Relaxed structures: GaAs0.3125P0.6875/Al0.6875Ga0.3125P on AlP(001)

Each layer is strained to the substrate's lattice, and an alloy is one quasirandom cell.

A superlattice of the two layers (Al18As9Ga30P39), relaxed in r2SCAN:
96
Lattice="7.7259 0 0 0 7.7259 0 0 0 32.9418" pbc="T T T"
Ga 3.899 0.001 0.638
Ga 7.688 0.013 0.657
Ga 7.724 3.85 0.703
Ga 3.865 3.861 0.687
P 5.784 0.011 2.029
As 1.939 0.01 2.053
P 1.94 3.85 2.056
P 5.786 3.852 2.054
Ga 5.751 1.92 3.415
Ga 1.933 5.75 3.427
Ga 5.791 5.806 3.371
Ga 1.977 1.973 3.471
P 3.881 1.928 4.848
As 7.71 1.927 4.844
As 3.88 5.799 4.844
As 7.708 5.799 4.842
Ga 3.915 3.822 6.233
Ga 3.866 0.041 6.267
Ga 7.724 0.002 6.303
Ga 7.672 3.862 6.272
P 1.939 0.007 7.644
P 5.787 0.006 7.643
As 1.939 3.858 7.638
P 5.784 3.857 7.644
Ga 1.931 1.891 9.044
Ga 5.793 1.936 8.999
Ga 1.938 5.837 9.037
Ga 5.786 5.79 8.991
P 3.877 1.931 10.369
P 7.71 1.931 10.368
P 3.877 5.795 10.37
P 7.71 5.796 10.369
Ga 3.913 0 11.706
Ga 7.673 0.008 11.714
Ga 3.864 3.863 11.725
Ga 7.723 3.855 11.734
As 1.936 0.009 13.094
P 5.787 0.009 13.109
P 1.938 3.854 13.09
P 5.787 3.855 13.09
Ga 5.793 5.79 14.43
Ga 5.753 1.937 14.471
Ga 1.974 1.974 14.507
Ga 1.932 5.75 14.467
P 3.873 1.944 15.894
As 7.717 1.941 15.896
As 3.873 5.779 15.896
As 7.716 5.786 15.899
Al 0.001 0.003 17.335
Ga 3.864 0.04 17.289
Al 3.873 3.819 17.318
Al 7.717 3.86 17.353
P 1.944 0.009 18.677
P 5.783 0.009 18.678
P 1.942 3.855 18.682
P 5.785 3.854 18.7
Al 1.935 1.931 20.049
Al 1.944 5.795 20.033
Al 5.783 5.799 20.038
Al 5.792 1.927 20.056
P 0.002 1.929 21.407
P 3.862 1.929 21.412
P 0.001 5.798 21.386
P 3.863 5.797 21.405
Al 0.002 3.869 22.754
Ga 3.864 3.866 22.765
Al 0.002 7.721 22.76
Al 3.862 7.724 22.767
P 1.931 3.863 24.118
P 5.797 3.865 24.117
P 1.93 7.725 24.116
P 5.796 7.724 24.116
Al 1.932 1.929 25.472
Ga 5.792 1.93 25.473
Ga 1.933 5.796 25.473
Ga 5.793 5.796 25.475
P 0.001 1.931 26.829
P 3.862 1.93 26.832
P 0.001 5.795 26.829
P 3.862 5.794 26.831
Al 7.725 0 28.185
Al 0.002 3.863 28.18
Al 3.862 3.863 28.186
Ga 3.865 7.723 28.189
P 1.93 3.865 29.545
P 5.797 3.867 29.531
P 1.929 7.723 29.551
P 5.798 7.723 29.552
Al 1.932 1.933 30.903
Al 5.794 1.942 30.891
Al 1.928 5.792 30.913
Al 5.798 5.784 30.903
P 3.869 1.944 32.248
P 7.72 1.942 32.25
P 3.869 5.782 32.253
P 7.72 5.784 32.274
